Relaxed structures from a DFT study of interstitial H at the coincidence interface of Si-terminated CoSi2(111) with N-terminated WC-type TaN(0001)

They can include metastable forms and reference structures, such as a clean host or a free molecule. Learned potentials proposed many of the starting structures, and made any amorphous part.

A periodic cell (Co35HN48Si70Ta36), relaxed in r2SCAN with the first 45 atoms held:
190
Lattice="9.3964 3.255 0 -7.5171 6.51 0 -0.7754 0.2275 25.0582" pbc="T T T"
Ta 1.243 6.477 20.294
Ta -1.62 7.061 20.345
Ta -4.402 7.584 20.32
Ta 0.317 9.251 20.282
Ta 0.34 1.654 20.4
Ta -2.516 2.176 20.389
Ta 5.021 3.206 20.403
Ta 2.19 3.766 20.399
Ta -0.641 4.386 20.411
Ta -3.502 4.877 20.402
Ta -6.312 5.417 20.385
Ta 4.037 5.917 20.4
N -1.221 1.073 21.616
N 5.325 4.849 21.649
N 1.466 8.096 21.562
N -2.223 3.815 21.657
N -5.101 4.271 21.656
N -0.349 6.086 21.668
N -5.903 7.038 21.727
N -1.121 8.677 21.718
N 3.455 2.626 21.77
N 0.604 3.313 21.799
N 2.375 5.402 21.755
N -3.159 6.54 21.75
Si 0.085 7.573 22.545
Si -4.241 7.507 22.83
Si 1.646 4.193 22.98
Si -0.588 0.895 23.198
Si -2.207 4.074 23.346
Si 5.314 4.475 23.313
Si 3.679 7.435 23.266
Co -2.213 6.383 23.612
Co -6.064 6.495 23.664
Co 6.92 2.899 23.793
Co 3.489 3.047 23.754
Co 1.75 6.306 23.801
Co -0.223 3.015 23.899
Co -4.011 3.235 24.411
Si -0.274 5.268 24.539
Si -4.089 5.486 24.519
Si 1.522 8.485 24.531
Si -2.158 1.924 24.7
Si 1.625 2.029 24.684
Si 3.479 5.184 24.723
Si -2.314 8.387 24.719
Si -5.237 6.006 0.989
Si -1.404 5.972 0.984
Si 2.319 5.978 1.033
Si 0.387 9.193 1.049
Si 0.457 2.709 1.112
Si 4.19 2.728 1.095
Si 6.029 5.845 1.444
Co -3.326 4.837 1.68
Co 0.432 4.889 1.785
Co 2.293 8.144 1.759
Co -1.43 1.572 1.894
Co 2.335 1.6 1.869
Co 4.125 4.842 1.938
Co -1.485 8.086 1.877
Si 0.455 0.506 2.622
Si -1.429 3.788 2.608
Si -3.345 6.971 2.639
Si 0.424 7.031 2.607
Si 4.138 7.062 2.617
Si 6.046 3.704 2.69
Si 2.258 3.754 2.663
Si -3.362 4.783 4.083
Si 0.396 4.788 4.128
Si 2.271 8.045 4.109
Si -1.492 1.506 4.194
Si 2.283 1.521 4.175
Si 4.131 4.764 4.22
Si -1.494 8.016 4.179
Co 0.394 0.422 4.905
Co -1.493 3.692 4.887
Co -3.37 6.915 4.934
Co 0.409 6.94 4.901
Co 4.143 6.964 4.899
Co 2.25 3.684 4.957
Co 6.008 3.673 4.958
Si 0.375 2.584 5.687
Si 4.125 2.573 5.731
Si -5.259 5.849 5.711
Si -1.476 5.846 5.678
Si 2.27 5.854 5.707
Si 6.017 5.861 5.668
Si 0.385 9.095 5.672
Si 0.352 0.341 7.185
Si -1.492 3.605 7.179
Si 2.233 3.597 7.246
Si 5.977 3.593 7.233
Si -3.39 6.886 7.228
Si 0.383 6.87 7.201
Si 4.098 6.879 7.205
Co 0.352 2.469 7.993
Co -5.309 5.802 8.038
Co -1.474 5.773 7.991
Co 2.233 5.768 8.034
Co 5.995 5.776 7.963
Co 0.356 9.021 7.967
Co 4.103 2.526 8.071
Si -3.395 4.698 8.555
Si -1.572 1.404 8.734
Si 0.38 4.626 8.78
Si 4.116 4.703 8.791
Si -1.533 7.945 8.785
Si 2.206 7.928 8.803
Si 2.254 1.433 8.85
Si 0.254 2.224 10.183
Si -1.483 5.723 10.242
Si 6.036 5.721 10.236
Si 0.305 9.044 10.189
Si 2.221 5.719 10.318
Si -5.449 5.801 10.316
Si 4.124 2.536 10.375
Co -3.451 4.707 10.715
H 1.521 2.975 11.017
Co -1.537 1.333 11.144
Co 0.456 4.286 11.091
Co 4.176 4.776 11.069
Co -1.445 7.932 11.093
Co 2 7.866 11.149
Co 2.193 1.365 11.284
Si -1.681 3.597 11.61
Si -3.364 6.775 11.584
Si 4.097 7.009 11.639
Si 0.241 6.515 11.71
Si 5.969 3.637 11.97
Si -7.435 6.596 12.221
Si 2.392 4.011 12.283
N -1.18 1.082 13.113
N -6.027 7.13 13.122
N 1.621 8.27 13.14
N -1.277 8.778 13.118
N 0.713 3.432 13.244
N -2.138 3.818 13.249
N 5.306 4.796 13.17
N 3.318 2.841 13.295
N -5.024 4.294 13.257
N -0.245 6.067 13.293
N -3.161 6.546 13.263
N 2.497 5.391 13.383
Ta 0.307 1.722 14.521
Ta -2.502 2.179 14.494
Ta -0.614 4.407 14.539
Ta -3.443 4.897 14.514
Ta -6.231 5.453 14.534
Ta -1.58 7.11 14.502
Ta -4.436 7.635 14.506
Ta 0.302 9.254 14.504
Ta 4.963 3.248 14.56
Ta 4.092 5.956 14.567
Ta 1.294 6.581 14.563
Ta 2.167 3.835 14.736
N -1.261 1.119 15.998
N -2.202 3.814 16.003
N -5.01 4.35 16.015
N 5.325 4.886 16.029
N -0.312 6.008 16.011
N -3.148 6.532 15.988
N -5.965 7.089 16.01
N 1.574 8.18 16.008
N -1.262 8.7 16
N 3.435 2.714 16.074
N 0.591 3.288 16.074
N 2.513 5.466 16.088
Ta -6.27 5.442 17.446
Ta 1.242 6.534 17.448
Ta -1.583 7.067 17.431
Ta -4.398 7.599 17.445
Ta 0.305 9.248 17.421
Ta 0.296 1.648 17.462
Ta -2.515 2.19 17.453
Ta 5.006 3.266 17.469
Ta 2.18 3.81 17.517
Ta -0.651 4.362 17.469
Ta -3.458 4.892 17.451
Ta 4.072 5.98 17.482
N 1.557 8.15 18.845
N -1.254 1.115 18.879
N 3.446 2.712 18.907
N 0.606 3.275 18.924
N -2.212 3.817 18.915
N -5.038 4.342 18.909
N 5.319 4.876 18.916
N 2.499 5.42 18.9
N -0.341 5.986 18.87
N -3.153 6.504 18.877
N -5.975 7.056 18.891
N -1.263 8.683 18.865

A slab (Co35HN48Si70Ta36), relaxed in r2SCAN with the first 45 atoms held:
190
Lattice="9.3964 3.255 0 -7.5171 6.51 0 0 0 36.38" pbc="T T F"
Ta 7.834 2.741 13.385
Ta 1.243 6.477 13.397
Ta -1.62 7.061 13.447
Ta -4.402 7.584 13.423
Ta 0.34 1.654 13.502
Ta 5.021 3.206 13.506
Ta 2.19 3.766 13.502
Ta -0.641 4.386 13.514
Ta -3.502 4.877 13.504
Ta 6.88 5.431 13.491
Ta 4.037 5.917 13.502
Ta 3.084 8.672 13.487
N -1.221 1.073 14.719
N 1.466 8.096 14.665
N -2.223 3.815 14.759
N 5.325 4.849 14.752
N -0.349 6.086 14.77
N -5.903 7.038 14.83
N 4.295 7.526 14.759
N -1.121 8.677 14.821
N 3.455 2.626 14.873
N 0.604 3.313 14.901
N 2.375 5.402 14.858
N -3.159 6.54 14.853
Si 0.085 7.573 15.648
Si -4.241 7.507 15.932
Si 1.646 4.193 16.083
Si -0.588 0.895 16.301
Si -2.207 4.074 16.448
Si 5.314 4.475 16.415
Si 3.679 7.435 16.369
Co -2.213 6.383 16.715
Co -6.064 6.495 16.767
Co 6.92 2.899 16.895
Co 3.489 3.047 16.857
Co 1.75 6.306 16.904
Co -0.223 3.015 17.001
Co 5.385 6.49 17.513
Si -0.274 5.268 17.642
Si -4.089 5.486 17.621
Si 1.522 8.485 17.634
Si -2.158 1.924 17.802
Si 5.203 1.877 17.822
Si 1.625 2.029 17.787
Si 3.479 5.184 17.825
H 3.428 2.712 5.393
N 3.428 2.709 6.406
N 1.566 0.588 6.507
N 6.192 2.163 6.498
N 0.655 3.232 6.515
N -2.211 3.797 6.529
N 8.104 4.337 6.521
N -5.026 4.357 6.526
N 5.265 4.852 6.517
N 2.521 5.377 6.508
N -0.315 5.948 6.516
N -3.157 6.555 6.507
N 1.548 8.137 6.505
Ta 0.26 1.611 7.584
Ta 5.012 3.255 7.617
Ta 2.162 3.803 7.619
Ta -0.631 4.313 7.588
Ta -3.453 4.897 7.59
Ta -6.286 5.444 7.576
Ta 6.849 5.42 7.591
Ta 4.063 5.999 7.59
Ta 1.26 6.492 7.565
Ta -1.558 7.021 7.57
Ta -4.408 7.57 7.613
Ta 0.273 9.202 7.562
N 6.255 2.169 9.134
N 3.429 2.707 9.093
N 2.484 5.422 9.146
N -0.337 5.959 9.146
N -3.156 6.488 9.146
N -5.974 7.038 9.145
N 1.55 8.132 9.131
N 0.601 3.26 9.155
N -2.212 3.794 9.16
N 8.13 4.349 9.154
N 5.319 4.881 9.157
N 4.367 7.582 9.161
Ta 7.817 2.715 10.538
Ta 1.234 6.503 10.542
Ta -1.588 7.047 10.549
Ta 0.298 1.63 10.57
Ta 4.996 3.251 10.564
Ta 2.177 3.79 10.567
Ta -0.649 4.338 10.578
Ta -3.469 4.87 10.578
Ta 6.875 5.427 10.579
Ta 4.056 5.956 10.577
Ta -4.405 7.587 10.55
Ta 3.114 8.671 10.56
N 1.541 0.534 12.001
N -1.253 1.105 11.991
N 6.248 2.166 11.976
N 3.439 2.707 12.003
N 0.614 3.267 12.023
N -2.214 3.808 12.031
N 5.311 4.865 12.024
N 2.49 5.4 11.995
N -0.342 5.972 11.98
N -3.159 6.496 11.991
N 4.349 7.581 12.021
N 1.55 8.13 11.954
Si -2.169 6.251 19.149
Si 3.427 3.01 19.249
Si 7.142 2.968 19.21
Si -6 6.288 19.152
Si 1.558 6.27 19.192
Si -0.305 3.005 19.265
Si 5.275 6.145 19.614
Co -4.085 5.13 19.862
Co 1.534 8.438 19.932
Co 1.573 1.894 20.031
Co 5.276 1.871 20.04
Co -0.325 5.186 19.956
Co 3.374 5.135 20.095
Co 7.21 5.126 20.057
Si -0.3 0.811 20.794
Si -2.176 4.091 20.782
Si 1.505 4.059 20.814
Si -4.1 7.283 20.789
Si -0.33 7.335 20.777
Si 3.384 7.36 20.782
Si 5.299 4.008 20.851
Si 1.547 1.891 22.336
Si 5.3 1.88 22.346
Si -4.093 5.144 22.258
Si -0.334 5.161 22.299
Si 1.54 8.413 22.286
Si 3.41 5.141 22.378
Si 7.18 5.14 22.36
Co -0.336 0.803 23.085
Co -2.219 4.072 23.065
Co 1.526 4.061 23.105
Co 5.295 4.054 23.122
Co -4.096 7.29 23.076
Co -0.323 7.323 23.074
Co 3.424 7.335 23.067
Si -0.35 2.975 23.847
Si -5.98 6.232 23.845
Si -2.207 6.232 23.835
Si 1.547 6.239 23.844
Si 5.3 6.24 23.838
Si 3.41 2.957 23.852
Si 7.184 2.971 23.853
Si -0.338 0.801 25.391
Si -2.214 4.057 25.38
Si 1.541 4.055 25.402
Si 5.301 4.051 25.413
Si -4.094 7.31 25.386
Si -0.332 7.312 25.384
Si 3.422 7.315 25.381
Co -0.339 2.969 26.147
Co -5.974 6.228 26.145
Co -2.211 6.226 26.137
Co 1.546 6.227 26.144
Co 5.302 6.227 26.143
Co 3.418 2.965 26.152
Co 7.184 2.966 26.154
Si 1.541 1.882 26.938
Si 5.303 1.882 26.935
Si -4.091 5.14 26.921
Si -0.334 5.138 26.929
Si 3.423 5.138 26.931
Si 7.182 5.138 26.929
Si 1.548 8.393 26.934
Si -0.337 2.97 28.45
Si -5.975 6.226 28.449
Si -2.214 6.225 28.444
Si 1.545 6.224 28.448
Si 5.301 6.225 28.45
Si 3.421 2.968 28.453
Si 7.182 2.968 28.454
Co 1.541 1.882 29.224
Co 5.303 1.88 29.222
Co -4.093 5.139 29.206
Co -0.335 5.139 29.215
Co 3.425 5.138 29.217
Co 7.18 5.138 29.215
Co 1.545 8.392 29.22
Si -0.338 0.797 29.876
Si -2.214 4.054 29.865
Si 1.544 4.054 29.874
Si 5.302 4.051 29.873
Si -4.094 7.307 29.872
Si -0.335 7.307 29.874
Si 3.425 7.308 29.868

A slab (Co35HN48Si70Ta36), relaxed in r2SCAN with the first 45 atoms held:
190
Lattice="9.3964 3.255 0 -7.5171 6.51 0 0 0 36.38" pbc="T T F"
Ta 7.834 2.741 13.385
Ta 1.243 6.477 13.397
Ta -1.62 7.061 13.447
Ta -4.402 7.584 13.423
Ta 0.34 1.654 13.502
Ta 5.021 3.206 13.506
Ta 2.19 3.766 13.502
Ta -0.641 4.386 13.514
Ta -3.502 4.877 13.504
Ta 6.88 5.431 13.491
Ta 4.037 5.917 13.502
Ta 3.084 8.672 13.487
N -1.221 1.073 14.719
N 1.466 8.096 14.665
N -2.223 3.815 14.759
N 5.325 4.849 14.752
N -0.349 6.086 14.77
N -5.903 7.038 14.83
N 4.295 7.526 14.759
N -1.121 8.677 14.821
N 3.455 2.626 14.873
N 0.604 3.313 14.901
N 2.375 5.402 14.858
N -3.159 6.54 14.853
Si 0.085 7.573 15.648
Si -4.241 7.507 15.932
Si 1.646 4.193 16.083
Si -0.588 0.895 16.301
Si -2.207 4.074 16.448
Si 5.314 4.475 16.415
Si 3.679 7.435 16.369
Co -2.213 6.383 16.715
Co -6.064 6.495 16.767
Co 6.92 2.899 16.895
Co 3.489 3.047 16.857
Co 1.75 6.306 16.904
Co -0.223 3.015 17.001
Co 5.385 6.49 17.513
Si -0.274 5.268 17.642
Si -4.089 5.486 17.621
Si 1.522 8.485 17.634
Si -2.158 1.924 17.802
Si 5.203 1.877 17.822
Si 1.625 2.029 17.787
Si 3.479 5.184 17.825
N 1.542 0.548 6.513
N 6.242 2.172 6.504
N 3.427 2.716 6.516
N 0.609 3.262 6.521
N -2.211 3.803 6.524
N 8.124 4.349 6.513
N 5.307 4.886 6.523
N 2.492 5.427 6.514
N -0.333 5.969 6.507
N -3.156 6.51 6.512
N 4.364 7.598 6.52
N 1.545 8.142 6.5
Ta 3.112 1.078 7.578
Ta 0.295 1.626 7.587
Ta 7.812 2.709 7.565
Ta 4.995 3.249 7.584
Ta 2.177 3.792 7.588
Ta -0.644 4.336 7.591
Ta -3.465 4.875 7.592
Ta 6.874 5.423 7.594
Ta 4.058 5.961 7.593
Ta 1.237 6.503 7.567
Ta -1.587 7.045 7.571
Ta 3.113 8.674 7.578
N 1.546 0.539 9.144
N 6.243 2.166 9.133
N 3.429 2.708 9.148
N 8.127 4.347 9.145
N 2.493 5.413 9.145
N -0.334 5.957 9.137
N -3.154 6.499 9.143
N 1.551 8.132 9.128
N 0.609 3.253 9.155
N -2.212 3.794 9.158
N 5.308 4.878 9.156
N 4.368 7.585 9.152
Ta 7.815 2.714 10.536
Ta 1.236 6.502 10.54
Ta -1.587 7.046 10.549
Ta 3.113 1.078 10.553
Ta 0.297 1.63 10.57
Ta 4.996 3.251 10.568
Ta 2.177 3.79 10.571
Ta -0.647 4.336 10.576
Ta -3.468 4.873 10.576
Ta 6.873 5.427 10.578
Ta 4.056 5.958 10.578
Ta 3.114 8.673 10.558
N 1.54 0.534 12.001
N -1.255 1.105 11.991
N 6.249 2.165 11.976
N 3.439 2.707 12.006
N 0.612 3.267 12.024
N -2.214 3.808 12.03
N 5.311 4.867 12.024
N 2.49 5.401 11.996
N -0.342 5.971 11.979
N -3.158 6.495 11.992
N 4.35 7.582 12.02
N 1.55 8.13 11.952
Si -2.168 6.249 19.149
Si 7.143 2.965 19.21
Si -5.999 6.285 19.153
Si 1.558 6.267 19.192
Si -0.306 3.002 19.266
Si 3.427 3.008 19.25
Si 5.276 6.14 19.614
Co -4.084 5.125 19.86
Co 1.535 8.435 19.931
Co 1.572 1.891 20.032
Co 5.276 1.869 20.039
Co -0.325 5.182 19.955
Co 3.374 5.132 20.096
Co 7.211 5.121 20.057
Si -0.3 0.807 20.793
Si -2.176 4.086 20.781
Si 1.504 4.056 20.815
Si -4.099 7.278 20.786
Si -0.329 7.332 20.774
Si 3.385 7.357 20.782
Si 5.299 4.004 20.852
Si 1.547 1.887 22.339
Si 5.3 1.876 22.345
Si -4.091 5.139 22.257
Si -0.334 5.155 22.299
Si 1.542 8.409 22.286
Si 3.409 5.136 22.38
Si 7.179 5.133 22.361
Co -0.336 0.797 23.085
Co 5.292 4.048 23.122
Co -2.218 4.064 23.064
Co 1.526 4.056 23.106
Co -4.096 7.285 23.071
Co -0.322 7.317 23.067
Co 3.426 7.332 23.067
Si -2.206 6.226 23.829
Si 1.548 6.235 23.845
Si 5.299 6.234 23.84
Si -0.35 2.969 23.855
Si 3.409 2.95 23.861
Si 7.183 2.965 23.853
Si -5.979 6.228 23.853
Si -0.34 0.793 25.391
Si -2.21 4.042 25.382
Si 1.54 4.05 25.402
Si 5.291 4.04 25.415
Si -4.093 7.302 25.379
Si -0.33 7.304 25.376
Si 3.424 7.318 25.383
Co 7.18 2.957 26.149
Co -2.208 6.214 26.125
Co 1.548 6.225 26.143
Co 5.3 6.218 26.142
Co -0.332 2.956 26.157
Co 3.406 2.952 26.163
Co -5.973 6.233 26.154
Si 5.299 1.87 26.932
Si -4.09 5.134 26.92
Si -0.328 5.129 26.926
Si 3.422 5.131 26.935
Si 7.181 5.127 26.931
Si 1.547 8.391 26.936
Si 1.535 1.877 26.977
Si 7.172 2.955 28.445
Si -5.973 6.22 28.448
Si -2.197 6.206 28.419
Si 1.544 6.226 28.444
Si 5.297 6.221 28.448
Si -0.325 2.954 28.463
Si 3.42 2.954 28.454
Co 5.293 1.863 29.222
Co -4.095 5.142 29.208
Co -0.337 5.132 29.215
Co 3.423 5.12 29.227
Co 7.175 5.134 29.217
Co 1.551 8.392 29.227
Co 1.539 1.873 29.333
Si -0.385 0.777 29.871
Si 5.307 4.037 29.871
Si -2.221 4.051 29.867
Si 1.534 4.089 29.87
Si -4.058 7.277 29.881
Si -0.334 7.304 29.882
Si 3.427 7.296 29.868
H 2.168 1.505 30.747

A slab (Co35HN48Si70Ta36), relaxed in r2SCAN with the first 45 atoms held:
190
Lattice="9.3964 3.255 0 -7.5171 6.51 0 0 0 36.38" pbc="T T F"
Ta 7.834 2.741 13.385
Ta 1.243 6.477 13.397
Ta -1.62 7.061 13.447
Ta -4.402 7.584 13.423
Ta 0.34 1.654 13.502
Ta 5.021 3.206 13.506
Ta 2.19 3.766 13.502
Ta -0.641 4.386 13.514
Ta -3.502 4.877 13.504
Ta 6.88 5.431 13.491
Ta 4.037 5.917 13.502
Ta 3.084 8.672 13.487
N -1.221 1.073 14.719
N 1.466 8.096 14.665
N -2.223 3.815 14.759
N 5.325 4.849 14.752
N -0.349 6.086 14.77
N -5.903 7.038 14.83
N 4.295 7.526 14.759
N -1.121 8.677 14.821
N 3.455 2.626 14.873
N 0.604 3.313 14.901
N 2.375 5.402 14.858
N -3.159 6.54 14.853
Si 0.085 7.573 15.648
Si -4.241 7.507 15.932
Si 1.646 4.193 16.083
Si -0.588 0.895 16.301
Si -2.207 4.074 16.448
Si 5.314 4.475 16.415
Si 3.679 7.435 16.369
Co -2.213 6.383 16.715
Co -6.064 6.495 16.767
Co 6.92 2.899 16.895
Co 3.489 3.047 16.857
Co 1.75 6.306 16.904
Co -0.223 3.015 17.001
Co 5.385 6.49 17.513
Si -0.274 5.268 17.642
Si -4.089 5.486 17.621
Si 1.522 8.485 17.634
Si -2.158 1.924 17.802
Si 5.203 1.877 17.822
Si 1.625 2.029 17.787
Si 3.479 5.184 17.825
N 1.542 0.548 6.513
N 6.242 2.172 6.504
N 3.427 2.716 6.516
N 0.609 3.262 6.521
N -2.211 3.803 6.524
N 8.124 4.349 6.513
N 5.307 4.887 6.523
N 2.492 5.427 6.514
N -0.333 5.969 6.507
N -3.156 6.51 6.512
N 4.364 7.598 6.52
N 1.545 8.142 6.5
Ta 3.112 1.078 7.578
Ta 0.295 1.626 7.587
Ta 7.812 2.709 7.565
Ta 4.995 3.249 7.584
Ta 2.177 3.792 7.588
Ta -0.644 4.336 7.591
Ta -3.465 4.875 7.592
Ta 6.874 5.423 7.594
Ta 4.058 5.961 7.593
Ta 1.237 6.503 7.567
Ta -1.587 7.045 7.571
Ta 3.113 8.674 7.578
N 1.546 0.539 9.144
N 6.243 2.166 9.133
N 3.429 2.708 9.148
N 8.127 4.347 9.145
N 2.493 5.413 9.145
N -0.334 5.957 9.137
N -3.154 6.499 9.143
N 1.551 8.132 9.128
N 0.609 3.253 9.155
N -2.212 3.794 9.158
N 5.308 4.878 9.156
N 4.368 7.585 9.152
Ta 7.815 2.714 10.536
Ta 1.236 6.502 10.54
Ta -1.587 7.046 10.549
Ta 3.113 1.078 10.553
Ta 0.297 1.63 10.57
Ta 4.996 3.251 10.568
Ta 2.177 3.79 10.571
Ta -0.647 4.336 10.576
Ta -3.468 4.873 10.576
Ta 6.873 5.427 10.578
Ta 4.056 5.958 10.578
Ta 3.114 8.674 10.558
N 1.54 0.534 12.001
N -1.255 1.105 11.991
N 6.249 2.165 11.976
N 3.439 2.707 12.006
N 0.612 3.267 12.024
N -2.214 3.808 12.03
N 5.311 4.867 12.024
N 2.49 5.401 11.996
N -0.342 5.971 11.979
N -3.158 6.495 11.992
N 4.35 7.582 12.02
N 1.55 8.13 11.952
Si 3.426 3.011 19.249
Si 7.141 2.968 19.21
Si -6.002 6.288 19.152
Si -2.171 6.252 19.15
Si 1.556 6.271 19.193
Si -0.307 3.006 19.266
Si 5.272 6.146 19.614
Co -4.088 5.129 19.862
Co 1.531 8.439 19.933
Co 1.571 1.893 20.03
Co 5.274 1.871 20.04
Co -0.328 5.187 19.956
Co 3.372 5.135 20.095
Co 7.208 5.127 20.056
Si -0.302 0.813 20.794
Si 5.297 4.008 20.848
Si -2.179 4.091 20.781
Si 1.501 4.059 20.811
Si -4.101 7.282 20.789
Si -0.332 7.336 20.777
Si 3.381 7.36 20.783
Si 1.544 1.892 22.336
Si 5.296 1.881 22.346
Si -4.098 5.144 22.259
Si -0.338 5.163 22.302
Si 1.535 8.416 22.288
Si 3.406 5.143 22.377
Si 7.177 5.143 22.36
Co -0.339 0.807 23.085
Co -2.223 4.074 23.065
Co 1.523 4.063 23.1
Co 5.291 4.056 23.115
Co -4.1 7.288 23.075
Co -0.328 7.324 23.075
Co 3.417 7.336 23.068
Si 3.406 2.957 23.847
Si -5.985 6.233 23.847
Si -2.211 6.233 23.843
Si 5.294 6.241 23.838
Si -0.353 2.979 23.854
Si 7.18 2.975 23.854
Si 1.541 6.239 23.853
Si -0.341 0.814 25.392
Si -2.222 4.061 25.38
Si 1.537 4.057 25.395
Si 5.298 4.055 25.406
Si -4.094 7.306 25.387
Si -0.337 7.318 25.384
Si 3.408 7.314 25.384
Co 3.417 2.965 26.141
Co -5.982 6.23 26.144
Co -2.209 6.225 26.148
Co 5.293 6.23 26.139
Co -0.343 2.985 26.155
Co 7.182 2.975 26.151
Co 1.529 6.225 26.155
Si 1.537 1.887 26.936
Si 5.303 1.884 26.932
Si -4.097 5.142 26.923
Si 3.415 5.138 26.928
Si 7.176 5.147 26.931
Si 1.541 8.396 26.939
Si -0.343 5.144 26.968
Si -0.34 2.977 28.448
Si 3.433 2.961 28.428
Si 7.176 2.983 28.448
Si -5.985 6.233 28.448
Si 1.539 6.223 28.449
Si 5.286 6.225 28.441
Si -2.207 6.222 28.457
Co 1.535 1.897 29.225
Co 5.296 1.886 29.221
Co -4.102 5.148 29.208
Co 3.41 5.133 29.218
Co 7.181 5.151 29.222
Co 1.538 8.386 29.23
Co -0.342 5.143 29.325
Si -0.341 0.797 29.875
Si -2.265 4.046 29.86
Si 1.576 4.035 29.883
Si 5.298 4.06 29.881
Si -4.106 7.316 29.874
Si 3.425 7.307 29.867
Si -0.35 7.356 29.871
H 0.282 4.782 30.742
